Relaxed point defects in Tm2TiO5 (Cmcm)

Each is one defect in a periodic cell, named by the atoms that it adds and removes. Nearby atoms may have rearranged, and its site needn't be the most stable one. Unless it was free, the lattice is the bulk crystal's, which may come from another functional.

O in place of one Ti atom (O51Ti9Tm20, charge -3, atomic moments summing to 0.8 μB), loosely relaxed in r2SCAN:
80
Lattice="0 0 -10.315 0 10.7997 0 10.0106 5.3998 0" pbc="T T T"
O 9.998 12.904 -9.679
Tm 6.062 6.888 -9.606
Tm 1.996 6.987 -9.574
Tm 3.951 12.263 -9.599
Tm 8.008 12.345 -9.596
Tm 0.06 1.466 -9.535
O 4.09 7.62 -9.507
O 5.912 13.016 -9.494
O 2 2.327 -9.384
O 8.049 7.644 -9.373
O 0.86 10.354 -9.367
O 6.015 4.814 -9.061
O 4.159 10.208 -9.054
O 8.008 10.246 -9.06
O 2.075 4.891 -9.038
O 7.705 13.53 -7.751
O 3.977 2.866 -7.73
O 0.015 3.066 -7.73
Ti 6.004 3.446 -7.74
Ti 2.047 3.551 -7.741
O 2.351 8.122 -7.72
O 6.043 8.237 -7.735
Ti 4.058 8.845 -7.734
Ti 8.057 8.928 -7.744
O 9.394 5.498 -7.623
O 5.991 4.815 -6.416
O 2.075 4.851 -6.408
O 4.022 10.219 -6.409
O 7.991 10.271 -6.437
O 9.734 15.679 -6.409
O 1.996 2.246 -6.097
O 8.031 7.701 -6.068
O 4.106 7.62 -5.961
O 5.937 13.026 -5.98
Tm 6.067 6.889 -5.864
Tm 2.024 6.953 -5.886
Tm 10.008 6.964 -5.9
Tm 3.977 12.282 -5.854
Tm 8.025 12.361 -5.903
O 0.017 7.49 -5.772
Tm 8.02 9.29 -4.454
Tm 10.006 14.575 -4.459
Tm 5.973 3.831 -4.447
Tm 1.992 3.864 -4.447
Tm 4.048 9.221 -4.437
O 3.968 3.127 -4.185
O 0.001 3.17 -4.248
O 6.059 8.537 -4.202
O 2.042 8.56 -4.193
O 7.977 13.968 -4.171
O 0.057 0.534 -3.926
O 2.061 5.918 -3.888
O 6.041 5.915 -3.892
O 3.958 11.314 -3.883
O 7.898 11.351 -3.9
O 1.991 2.407 -2.572
Ti 9.905 7.21 -2.567
Ti 1.907 7.254 -2.581
Ti 5.96 7.252 -2.579
O 0.039 7.819 -2.611
O 4.105 7.818 -2.584
O 8.051 7.858 -2.599
Ti 3.866 12.646 -2.57
Ti 7.862 12.661 -2.571
O 5.986 13.211 -2.572
O 1.992 5.931 -1.267
O 5.999 5.913 -1.267
O 9.734 5.939 -1.268
O 3.913 11.313 -1.258
O 7.918 11.311 -1.28
O 3.967 3.134 -0.972
O 2.062 8.531 -1.029
O 6.068 8.527 -0.953
O 7.987 13.953 -0.965
O 0.028 3.128 -0.932
Tm 5.975 3.825 -0.711
Tm 1.994 3.88 -0.695
Tm 0.051 9.207 -0.664
Tm 4.052 9.22 -0.708
Tm 8.048 9.242 -0.699

O in place of one Ti atom (O51Ti9Tm20, charge -5, atomic moments summing to 0.8 μB), relaxed in r2SCAN:
80
Lattice="0 0 -10.315 0 10.7997 0 10.0106 5.3998 0" pbc="T T T"
Tm 6.057 6.862 -9.663
O 0.011 7.435 -9.711
Tm 9.985 6.914 -9.623
Tm 2.012 6.95 -9.611
Tm 3.953 12.292 -9.639
Tm 8.012 12.353 -9.603
O 5.925 13.006 -9.574
O 4.11 7.617 -9.54
O 1.973 2.269 -9.389
O 8.005 7.691 -9.425
O 9.822 15.772 -9.173
O 5.97 4.803 -9.093
O 2.012 4.86 -9.06
O 4.049 10.211 -9.085
O 7.948 10.264 -9.083
O 4.003 2.793 -7.771
Ti 5.926 3.436 -7.762
O 2.366 8.101 -7.77
O 6.046 8.231 -7.782
O 9.993 8.407 -7.765
Ti 4.057 8.831 -7.758
Ti 7.959 8.931 -7.757
O 7.625 13.484 -7.755
Ti 1.885 3.508 -7.741
O 5.726 4.78 -6.451
O 1.944 4.891 -6.465
O 7.924 10.303 -6.475
O 4.123 10.205 -6.449
O 0.922 10.377 -6.283
O 1.97 2.32 -6.133
O 8.005 7.785 -6.143
O 4.139 7.601 -6.005
Tm 6.119 6.808 -5.899
Tm 9.956 6.806 -5.882
Tm 1.998 6.991 -5.908
Tm 3.931 12.281 -5.894
Tm 8.009 12.367 -5.892
O 5.917 12.993 -5.947
O 8.603 5.13 -5.834
O 10.006 12.889 -5.834
Tm 9.977 14.726 -4.67
Tm 5.993 3.804 -4.468
Tm 1.976 3.887 -4.508
Tm 4.045 9.225 -4.485
Tm 8.028 9.277 -4.504
O 3.942 3.142 -4.28
O 10.001 8.578 -4.259
O 2.05 8.546 -4.194
O 6.056 8.528 -4.217
O 7.973 13.869 -4.075
O 2.141 5.937 -3.915
O 6.044 5.911 -3.915
O 3.975 11.317 -3.918
O 8.09 11.294 -3.903
O 0.242 0.593 -3.835
Ti 0.11 1.886 -2.601
O 2.001 2.537 -2.594
Ti 2.124 7.285 -2.618
Ti 6.124 7.262 -2.618
O 0.089 7.688 -2.598
O 4.055 7.846 -2.601
O 8.016 7.825 -2.617
Ti 8.307 12.644 -2.601
Ti 4.005 12.686 -2.613
O 5.797 13.284 -2.603
O 0.06 0.598 -1.293
O 2.168 5.945 -1.29
O 6.085 5.906 -1.308
O 3.949 11.324 -1.297
O 7.955 11.329 -1.28
O 6.05 8.531 -1.002
O 2.037 8.585 -0.974
O 10.009 8.645 -0.977
O 8.014 13.952 -1.046
O 3.948 3.147 -0.922
Tm 5.987 3.797 -0.768
Tm 1.993 3.902 -0.709
Tm 4.041 9.24 -0.745
Tm 8.02 9.29 -0.736
Tm 0.001 9.282 -0.561

Tm in place of one O atom (O49Ti10Tm21, charge +3), loosely relaxed in r2SCAN:
80
Lattice="0 0 -10.315 0 10.7997 0 10.0106 5.3998 0" pbc="T T T"
Tm 2.001 6.928 -9.585
Tm 6.004 6.896 -9.607
Tm 4.006 12.296 -9.609
Tm 8.009 12.326 -9.582
Tm 0.001 1.47 -9.527
O 1.986 2.24 -9.414
O 4.006 7.628 -9.397
O 8.026 7.64 -9.409
O 0 7.665 -9.435
O 6.004 13.029 -9.397
O 5.994 4.821 -9.057
O 4.009 10.221 -9.057
O 2.061 4.854 -9.046
O 0.001 10.232 -9.029
O 7.944 10.254 -9.044
O 0.008 2.942 -7.748
O 3.99 2.91 -7.746
Ti 2.014 3.521 -7.74
Ti 5.978 3.492 -7.746
O 1.982 8.289 -7.735
O 6.025 8.316 -7.745
Ti 4.003 8.894 -7.746
Ti 7.969 8.921 -7.739
O 8.032 13.688 -7.735
Ti 10.001 14.271 -7.734
O 2.057 4.838 -6.421
O 5.983 4.82 -6.439
O 4.017 10.22 -6.439
O 7.951 10.237 -6.419
O 10.007 15.595 -6.411
O 1.984 2.236 -6.083
O 4.003 7.625 -6.088
O 8.03 7.634 -6.087
O 6.01 13.025 -6.087
Tm 0.002 1.453 -6
O 0.001 7.647 -6.039
Tm 1.995 6.908 -5.881
Tm 6.005 6.895 -5.901
Tm 4.007 12.295 -5.902
Tm 8.019 12.307 -5.881
Tm 2.038 3.798 -4.521
Tm 5.972 3.845 -4.488
Tm 4.04 9.241 -4.485
Tm 7.982 9.191 -4.519
Tm 0.001 9.251 -4.44
O 3.998 3.111 -4.211
O 2.02 8.52 -4.187
O 6.018 8.511 -4.214
O 7.991 13.92 -4.183
O 0.007 0.633 -3.962
O 1.784 5.887 -3.851
O 6.072 5.908 -3.925
O 3.947 11.307 -3.926
O 8.239 11.286 -3.848
Ti 0.01 1.862 -2.607
O 1.973 2.392 -2.62
Ti 6.17 7.204 -2.601
Ti 2.195 7.405 -2.585
O 0.005 7.769 -2.566
O 3.998 7.787 -2.597
O 8.04 7.796 -2.621
Ti 3.853 12.601 -2.603
Ti 7.814 12.804 -2.583
O 6.011 13.176 -2.595
Tm 0.005 5.475 -2.509
O 1.814 5.919 -1.289
O 6.048 5.906 -1.269
O 3.963 11.305 -1.27
O 8.201 11.317 -1.289
O 0.002 3.545 -1.208
O 10 6.021 -1.201
O 4.01 3.1 -0.985
O 2.023 8.536 -0.985
O 6.004 8.498 -0.983
O 7.989 13.934 -0.989
Tm 5.972 3.847 -0.696
Tm 4.04 9.244 -0.698
Tm 0.001 9.261 -0.711
Tm 2.072 3.819 -0.632
Tm 7.942 9.216 -0.63

Tm in place of one O atom (O49Ti10Tm21, charge +5), loosely relaxed in r2SCAN:
80
Lattice="0 0 -10.315 0 10.7997 0 10.0106 5.3998 0" pbc="T T T"
Tm 0.009 1.607 -9.561
Tm 5.985 6.805 -9.583
Tm 1.982 6.9 -9.587
Tm 4.037 12.205 -9.581
Tm 8.035 12.304 -9.587
O 2.063 2.227 -9.388
O 4.009 7.58 -9.4
O 7.968 7.636 -9.362
O 0.005 7.697 -9.381
O 6.014 12.983 -9.401
O 2.179 4.835 -9.074
O 6.029 4.753 -9.062
O 3.932 10.153 -9.068
O 7.776 10.242 -9.08
O 9.98 15.704 -9.039
O 0.068 2.985 -7.757
Ti 2.03 3.528 -7.756
O 2.007 8.296 -7.751
Ti 7.838 8.934 -7.759
Ti 9.945 14.337 -7.766
O 4.031 2.853 -7.715
Ti 5.973 3.448 -7.737
O 6.001 8.271 -7.713
Ti 3.909 8.856 -7.74
O 8.03 13.703 -7.75
O 2.09 4.905 -6.482
O 7.876 10.313 -6.486
O 6.001 4.787 -6.43
O 3.954 10.188 -6.432
O 9.993 15.695 -6.438
Tm 0.005 1.528 -6.069
O 3.978 7.583 -6.068
O 0.004 7.779 -6.077
O 6.041 12.986 -6.068
O 2.012 2.321 -5.981
O 8.013 7.731 -6.006
Tm 5.985 6.848 -5.889
Tm 1.937 6.948 -5.899
Tm 4.03 12.248 -5.89
Tm 8.077 12.351 -5.897
Tm 2.379 3.948 -4.582
Tm 7.651 9.347 -4.582
Tm 6.071 3.793 -4.499
Tm 3.953 9.192 -4.502
Tm 0.005 9.39 -4.481
O 1.951 8.538 -4.174
O 8.073 13.936 -4.175
O 4.136 2.999 -4.097
O 5.891 8.4 -4.105
O 0.005 0.805 -4.001
O 5.924 5.833 -3.915
O 1.612 5.909 -3.881
O 4.125 11.227 -3.915
O 8.42 11.305 -3.882
O 1.369 3.18 -2.87
O 8.65 8.574 -2.865
Ti 0.008 1.913 -2.555
Ti 5.579 7.038 -2.567
Ti 1.911 7.379 -2.569
O 3.835 7.654 -2.585
Ti 4.458 12.432 -2.565
Ti 8.121 12.778 -2.567
O 6.198 13.054 -2.584
Tm 0.012 5.068 -2.54
O 0.008 7.879 -2.549
O 0.012 0.624 -1.256
O 1.656 5.893 -1.297
O 8.374 11.291 -1.294
O 5.696 5.779 -1.238
O 4.346 11.175 -1.236
O 3.996 2.919 -1.118
O 6.035 8.318 -1.115
O 2.003 8.525 -0.962
O 8.025 13.924 -0.96
O 0.007 3.325 -0.733
Tm 5.978 3.749 -0.675
Tm 4.049 9.148 -0.675
Tm 2.116 3.805 -0.623
Tm 7.913 9.207 -0.622
Tm 0.008 9.317 -0.647

Tm in place of one O atom (O49Ti10Tm21, charge +4, atomic moments summing to 0.9 μB), loosely relaxed in r2SCAN:
80
Lattice="0 0 -10.315 0 10.7997 0 10.0106 5.3998 0" pbc="T T T"
Tm 0.014 1.609 -9.555
Tm 5.987 6.798 -9.593
Tm 1.978 6.895 -9.596
Tm 4.039 12.198 -9.59
Tm 8.039 12.303 -9.596
O 2.069 2.216 -9.396
O 4.014 7.567 -9.394
O 0.006 7.694 -9.356
O 6.014 12.976 -9.395
O 7.97 7.635 -9.347
O 2.191 4.828 -9.072
O 6.013 4.751 -9.058
O 3.933 10.149 -9.066
O 7.733 10.24 -9.085
O 9.966 15.716 -9.026
O 0.107 2.983 -7.757
Ti 2.032 3.523 -7.756
O 2.015 8.303 -7.751
Ti 7.784 8.936 -7.763
Ti 9.915 14.34 -7.762
O 4.035 2.84 -7.714
Ti 5.961 3.44 -7.738
O 5.993 8.268 -7.713
Ti 3.88 8.848 -7.741
O 8.022 13.716 -7.75
O 2.107 4.899 -6.486
O 7.847 10.314 -6.495
O 5.997 4.781 -6.431
O 3.945 10.181 -6.43
O 9.981 15.707 -6.442
Tm 0.006 1.534 -6.067
O 3.984 7.571 -6.073
O 0.004 7.776 -6.099
O 6.037 12.979 -6.072
O 2.016 2.309 -5.974
O 8.012 7.73 -6.021
Tm 5.985 6.837 -5.883
Tm 1.935 6.945 -5.894
Tm 4.03 12.238 -5.885
Tm 8.08 12.352 -5.893
Tm 2.371 3.948 -4.582
Tm 7.669 9.352 -4.586
Tm 6.07 3.785 -4.495
Tm 3.958 9.182 -4.497
Tm 0.009 9.397 -4.477
O 1.959 8.539 -4.229
O 8.07 13.937 -4.228
O 4.13 2.992 -4.103
O 5.908 8.392 -4.115
O 0.008 0.813 -3.999
O 5.903 5.825 -3.922
O 1.597 5.893 -3.909
O 4.162 11.216 -3.923
O 8.439 11.29 -3.912
O 1.383 3.168 -2.859
O 8.65 8.564 -2.865
Ti 5.577 7.047 -2.57
Ti 1.873 7.397 -2.573
O 3.852 7.663 -2.581
O 0.01 8.075 -2.559
Ti 4.47 12.438 -2.568
Ti 8.162 12.795 -2.573
O 6.19 13.064 -2.58
Ti 0.013 1.916 -2.546
Tm 0.014 5.06 -2.544
O 1.631 5.875 -1.273
O 8.408 11.274 -1.27
O 0.014 0.628 -1.248
O 5.73 5.778 -1.238
O 4.326 11.17 -1.236
O 4.003 2.924 -1.108
O 6.04 8.322 -1.101
O 2.005 8.523 -0.91
O 8.026 13.92 -0.907
O 0.008 3.31 -0.729
Tm 5.988 3.745 -0.677
Tm 4.043 9.142 -0.676
Tm 2.119 3.805 -0.624
Tm 7.919 9.212 -0.622
Tm 0.009 9.324 -0.64

Ti in place of one O atom (O49Ti11Tm20, charge +2, atomic moments summing to 1.8 μB), loosely relaxed in r2SCAN:
80
Lattice="0 0 -10.315 0 10.7997 0 10.0106 5.3998 0" pbc="T T T"
Tm 0 1.446 -9.66
Tm 2.026 6.937 -9.638
Tm 6.001 6.919 -9.608
Tm 3.999 12.313 -9.616
Tm 7.964 12.34 -9.645
O 1.966 2.247 -9.356
O 4.016 7.631 -9.381
O 5.984 13.032 -9.38
O 8.045 7.646 -9.324
O 10.002 12.925 -9.32
O 5.967 4.841 -9.059
O 3.959 10.239 -9.062
O 9.971 15.578 -9.075
O 1.581 4.868 -9.037
O 8.359 10.266 -9.021
O 4.023 2.938 -7.737
Ti 2.062 3.39 -7.737
Ti 5.978 3.53 -7.737
O 2.02 8.332 -7.737
O 5.991 8.351 -7.737
Ti 7.874 8.804 -7.737
Ti 3.885 8.926 -7.737
Ti 9.992 10.496 -7.737
O 7.995 13.753 -7.737
Ti 9.913 14.292 -7.737
O 8.359 10.265 -6.453
O 5.966 4.841 -6.416
O 1.581 4.868 -6.437
O 3.958 10.239 -6.412
O 9.972 15.578 -6.4
O 8.045 7.645 -6.15
O 10.002 12.924 -6.156
O 1.966 2.247 -6.119
O 4.016 7.631 -6.094
O 5.984 13.032 -6.095
Tm 6.001 6.919 -5.866
Tm 3.999 12.313 -5.859
Tm 0 1.446 -5.814
Tm 2.026 6.937 -5.836
Tm 7.964 12.34 -5.829
Tm 1.972 3.842 -4.433
Tm 5.982 3.85 -4.439
Tm 0.002 9.198 -4.422
Tm 8.036 9.245 -4.435
Tm 4.026 9.251 -4.447
O 6.033 8.532 -4.258
O 3.971 3.13 -4.25
O 2.012 8.495 -4.208
O 10.004 8.464 -4.217
O 7.992 13.908 -4.228
O 0.044 0.472 -3.89
O 2.135 5.898 -3.903
O 6.072 5.932 -3.899
O 4.035 11.327 -3.896
O 7.973 11.304 -3.9
Ti 0.095 1.829 -2.58
O 1.961 2.447 -2.58
Ti 2.187 7.217 -2.58
Ti 6.12 7.24 -2.58
O 4.03 7.818 -2.58
O 8.001 7.853 -2.58
Ti 4.094 12.646 -2.58
Ti 8.083 12.632 -2.58
O 5.952 13.249 -2.58
O 9.952 13.181 -2.58
O 0.047 0.473 -1.269
O 2.135 5.899 -1.257
O 6.072 5.932 -1.261
O 4.034 11.327 -1.264
O 7.972 11.304 -1.26
O 2.012 8.495 -0.952
O 3.97 3.131 -0.91
O 6.033 8.533 -0.902
O 10.004 8.464 -0.944
O 7.993 13.908 -0.932
Tm 1.972 3.842 -0.727
Tm 5.981 3.85 -0.721
Tm 0.002 9.199 -0.739
Tm 8.036 9.245 -0.724
Tm 4.026 9.252 -0.713

Ti in place of one O atom (O49Ti11Tm20, charge +4, atomic moments summing to 1.6 μB), loosely relaxed in r2SCAN:
80
Lattice="0 0 -10.315 0 10.7997 0 10.0106 5.3998 0" pbc="T T T"
Tm 2.011 6.916 -9.574
Tm 6.04 6.916 -9.61
Tm 3.975 12.309 -9.611
Tm 8.004 12.321 -9.575
O 1.945 2.263 -9.468
O 8.074 7.672 -9.468
Tm 0.001 1.418 -9.392
O 4.025 7.633 -9.407
O 0.003 7.661 -9.429
O 5.989 13.034 -9.407
O 2.016 4.839 -9.064
O 6.011 4.83 -9.051
O 3.973 10.227 -9.051
O 7.985 10.246 -9.069
O 10.004 15.584 -9.02
O 6.059 8.314 -7.75
O 0.013 2.93 -7.71
O 3.966 2.91 -7.75
Ti 2.006 3.539 -7.741
Ti 5.959 3.498 -7.744
O 1.988 8.248 -7.724
Ti 3.982 8.899 -7.743
Ti 7.963 8.946 -7.742
O 8.042 13.646 -7.724
Ti 9.989 14.215 -7.724
O 2.077 4.823 -6.402
O 6.004 4.816 -6.434
O 3.982 10.213 -6.432
O 7.925 10.231 -6.4
O 10.003 15.586 -6.42
O 0.004 7.64 -6.054
O 4.007 7.621 -6.079
O 6.008 13.024 -6.081
Tm 0.002 1.421 -5.973
O 1.969 2.234 -6.034
O 8.049 7.644 -6.037
Tm 1.998 6.888 -5.868
Tm 6.016 6.899 -5.901
Tm 4.001 12.292 -5.898
Tm 8.018 12.293 -5.867
Tm 2.055 3.785 -4.472
Tm 5.988 3.84 -4.479
Tm 0.003 9.248 -4.462
Tm 4.026 9.232 -4.474
Tm 7.964 9.195 -4.471
O 4.004 3.137 -4.206
O 2.003 8.484 -4.185
O 6.016 8.542 -4.209
O 8.009 13.889 -4.177
O 0.003 0.608 -3.929
O 6.03 5.917 -3.923
O 3.988 11.311 -3.922
O 1.567 5.831 -3.831
O 8.457 11.246 -3.823
O 1.952 2.362 -2.644
Ti 6.101 7.197 -2.594
Ti 2.115 7.416 -2.551
O 3.99 7.748 -2.582
O 8.065 7.768 -2.643
Ti 3.906 12.59 -2.594
Ti 7.879 12.812 -2.551
O 6.027 13.134 -2.583
Ti 0 1.813 -2.547
Ti 0.023 5.696 -2.487
O 0.002 7.774 -2.535
O 0.009 3.756 -1.629
O 1.709 5.941 -1.273
O 6.047 5.919 -1.266
O 3.969 11.315 -1.266
O 8.321 11.354 -1.284
O 0.001 0.679 -1.135
O 3.979 3.133 -1.002
O 6.042 8.538 -0.998
O 2.019 8.555 -0.982
O 7.993 13.959 -0.99
Tm 2.009 3.832 -0.716
Tm 5.957 3.851 -0.694
Tm 4.057 9.243 -0.698
Tm 8.013 9.239 -0.721
Tm 0.002 9.273 -0.677

Ti in place of one O atom (O49Ti11Tm20, charge +6), loosely relaxed in r2SCAN:
80
Lattice="0 0 -10.315 0 10.7997 0 10.0106 5.3998 0" pbc="T T T"
Tm 7.991 12.294 -9.673
Tm 2.016 6.94 -9.608
Tm 5.961 6.899 -9.553
Tm 4.033 12.357 -9.592
O 7.993 7.611 -9.52
O 6.034 13.04 -9.372
O 9.998 13.054 -9.435
Tm 0.016 1.577 -9.303
O 3.994 7.743 -9.288
O 2.018 2.353 -9.196
O 9.964 15.676 -9.197
O 6.168 4.844 -9.075
O 2.322 4.91 -9.063
O 8.016 10.229 -9.079
O 3.845 10.312 -9.024
Ti 6.162 3.578 -7.758
Ti 7.923 8.881 -7.85
O 8.063 13.738 -7.812
Ti 9.939 14.397 -7.763
O 4.189 3.025 -7.696
Ti 2.447 3.648 -7.713
O 1.881 8.425 -7.734
Ti 3.699 9.004 -7.717
O 6.245 8.108 -7.642
O 9.601 8.047 -7.527
O 2.132 4.937 -6.421
O 6.02 4.858 -6.405
O 0.048 10.309 -6.436
O 3.926 10.288 -6.396
O 7.939 9.921 -6.287
Tm 8.035 12.057 -6.197
O 2.095 2.35 -6.128
O 3.941 7.722 -6.121
O 6.158 13.023 -6.057
O 9.913 13.089 -6.073
Tm 5.891 6.924 -5.871
Tm 1.959 6.975 -5.858
Tm 4.092 12.334 -5.855
Tm 0.153 1.546 -5.828
O 8.048 7.051 -5.213
Tm 6.043 3.775 -4.5
Tm 2.144 3.951 -4.489
Tm 0.019 9.202 -4.487
Tm 3.954 9.303 -4.445
Tm 7.918 9.37 -4.259
O 4.07 3.15 -4.199
O 1.977 8.56 -4.185
O 0.045 3.287 -4.124
O 5.95 8.541 -4.079
O 8.002 11.591 -4.102
O 2.011 5.977 -3.907
O 4.056 11.363 -3.893
O 6.075 5.936 -3.826
Ti 7.951 6.079 -3.665
O 8.039 14.982 -3.741
O 0.009 0.546 -3.554
Ti 0.301 2.182 -2.671
O 2.082 2.483 -2.61
Ti 1.856 7.216 -2.565
Ti 4.184 12.642 -2.576
O 6.083 13.177 -2.618
O 9.937 13.197 -2.636
O 8.09 7.603 -2.534
O 3.868 7.801 -2.522
Ti 8.016 12.575 -2.515
Ti 5.619 7.352 -2.433
O 8.051 11.188 -1.381
O 1.805 5.915 -1.244
O 5.832 5.948 -1.247
O 4.038 11.363 -1.238
O 5.966 8.569 -0.99
O 0.086 2.842 -0.892
O 4.031 3.14 -0.934
O 1.967 8.54 -0.94
O 7.995 13.832 -0.939
Tm 6.016 3.861 -0.721
Tm 8.031 9.11 -0.717
Tm 9.981 14.513 -0.694
Tm 2.075 3.872 -0.634
Tm 3.935 9.322 -0.642

Ti in place of one O atom (O49Ti11Tm20, charge +3, atomic moments summing to 1 μB), loosely relaxed in r2SCAN:
80
Lattice="0 0 -10.315 0 10.7997 0 10.0106 5.3998 0" pbc="T T T"
Tm 9.999 6.826 -9.669
Tm 2.036 6.932 -9.646
Tm 6.003 6.919 -9.614
Tm 3.99 12.318 -9.618
Tm 7.951 12.339 -9.644
O 4.018 7.635 -9.361
O 5.968 13.034 -9.357
O 1.939 2.246 -9.282
O 8.05 7.646 -9.28
O 10.002 12.877 -9.295
O 6.022 4.849 -9.064
O 3.946 10.245 -9.065
O 9.999 15.557 -9.082
O 1.595 4.858 -9.016
O 8.378 10.258 -9.012
O 3.994 3.025 -7.737
Ti 2.16 3.438 -7.737
Ti 6.101 3.553 -7.738
O 1.998 8.356 -7.738
O 5.988 8.418 -7.737
Ti 7.821 8.837 -7.737
Ti 3.875 8.945 -7.737
Ti 9.991 10.563 -7.737
O 7.993 13.769 -7.738
Ti 9.993 14.286 -7.738
O 1.596 4.857 -6.458
O 8.377 10.258 -6.462
O 6.022 4.849 -6.411
O 3.944 10.245 -6.41
O 9.999 15.556 -6.393
O 1.939 2.246 -6.193
O 8.05 7.645 -6.194
O 10.002 12.875 -6.182
O 4.019 7.635 -6.113
O 5.968 13.034 -6.119
Tm 6.004 6.919 -5.86
Tm 3.99 12.318 -5.857
Tm 9.999 6.825 -5.804
Tm 2.037 6.932 -5.829
Tm 7.951 12.339 -5.831
Tm 1.962 3.835 -4.433
Tm 5.973 3.851 -4.441
Tm 8.033 9.244 -4.433
Tm 4.026 9.255 -4.444
Tm 10.006 14.587 -4.412
O 3.956 3.126 -4.266
O 6.033 8.531 -4.266
O 9.998 8.445 -4.234
O 2.011 8.48 -4.207
O 7.984 13.896 -4.235
O 0.028 0.462 -3.888
O 2.131 5.886 -3.905
O 6.062 5.934 -3.899
O 4.024 11.331 -3.901
O 7.968 11.298 -3.904
Ti 0.077 1.825 -2.579
O 1.944 2.459 -2.58
Ti 2.196 7.208 -2.58
Ti 6.11 7.237 -2.58
O 4.035 7.812 -2.58
O 8.005 7.861 -2.58
Ti 4.088 12.643 -2.58
Ti 8.077 12.625 -2.58
O 9.941 13.172 -2.58
O 5.934 13.253 -2.58
O 0.03 0.464 -1.27
O 2.131 5.887 -1.255
O 6.062 5.934 -1.26
O 4.022 11.331 -1.259
O 7.967 11.298 -1.256
O 2.011 8.48 -0.953
O 3.956 3.126 -0.894
O 9.998 8.445 -0.926
O 6.033 8.532 -0.894
O 7.984 13.897 -0.925
Tm 1.962 3.836 -0.727
Tm 5.973 3.851 -0.719
Tm 8.033 9.244 -0.726
Tm 4.026 9.256 -0.715
Tm 10.006 14.587 -0.748

Ti in place of one O atom (O49Ti11Tm20, charge +1, atomic moments summing to 0.9 μB), loosely relaxed in r2SCAN:
80
Lattice="0 0 -10.315 0 10.7997 0 10.0106 5.3998 0" pbc="T T T"
Tm 9.99 6.835 -9.667
Tm 2.029 6.943 -9.637
Tm 5.997 6.916 -9.609
Tm 3.997 12.319 -9.611
Tm 7.977 12.333 -9.633
O 1.953 2.238 -9.39
O 4.015 7.641 -9.407
O 8.03 7.64 -9.403
O 5.991 13.026 -9.393
O 0 7.543 -9.341
O 5.944 4.837 -9.061
O 1.569 4.893 -9.064
O 3.987 10.241 -9.058
O 9.962 15.578 -9.072
O 8.42 10.267 -9.047
O 4.052 2.908 -7.737
Ti 1.928 3.343 -7.737
Ti 5.914 3.519 -7.737
O 2.043 8.317 -7.737
O 5.978 8.275 -7.737
Ti 7.955 8.759 -7.737
Ti 3.937 8.908 -7.737
Ti 9.999 10.516 -7.738
O 8.013 13.739 -7.738
Ti 9.901 14.283 -7.737
O 5.942 4.837 -6.414
O 1.567 4.893 -6.41
O 3.987 10.241 -6.416
O 8.419 10.268 -6.428
O 9.961 15.579 -6.403
O 1.954 2.238 -6.085
O 0 7.543 -6.134
O 4.015 7.641 -6.068
O 8.03 7.64 -6.072
O 5.991 13.026 -6.082
Tm 5.997 6.916 -5.866
Tm 3.997 12.319 -5.864
Tm 9.991 6.835 -5.808
Tm 2.029 6.943 -5.838
Tm 7.977 12.333 -5.842
Tm 1.967 3.855 -4.442
Tm 5.982 3.851 -4.441
Tm 0.002 9.195 -4.429
Tm 8.039 9.246 -4.432
Tm 4.025 9.259 -4.446
O 3.969 3.141 -4.256
O 2.012 8.511 -4.2
O 6.028 8.544 -4.246
O 10.008 8.466 -4.194
O 7.993 13.913 -4.226
O 0.047 0.466 -3.885
O 2.141 5.91 -3.897
O 6.068 5.929 -3.894
O 4.032 11.335 -3.894
O 7.962 11.312 -3.899
Ti 0.111 1.83 -2.58
O 1.978 2.437 -2.58
Ti 2.19 7.229 -2.58
Ti 6.121 7.244 -2.58
O 4.029 7.826 -2.58
O 7.996 7.842 -2.58
Ti 8.077 12.636 -2.58
Ti 4.082 12.653 -2.58
O 9.95 13.186 -2.58
O 5.947 13.257 -2.58
O 0.048 0.467 -1.275
O 2.139 5.91 -1.263
O 6.068 5.929 -1.266
O 4.03 11.335 -1.266
O 7.962 11.312 -1.261
O 2.012 8.511 -0.96
O 10.008 8.467 -0.966
O 3.969 3.142 -0.904
O 6.028 8.544 -0.914
O 7.993 13.913 -0.934
Tm 1.967 3.855 -0.717
Tm 5.982 3.851 -0.718
Tm 0.002 9.196 -0.731
Tm 8.039 9.246 -0.727
Tm 4.025 9.259 -0.713
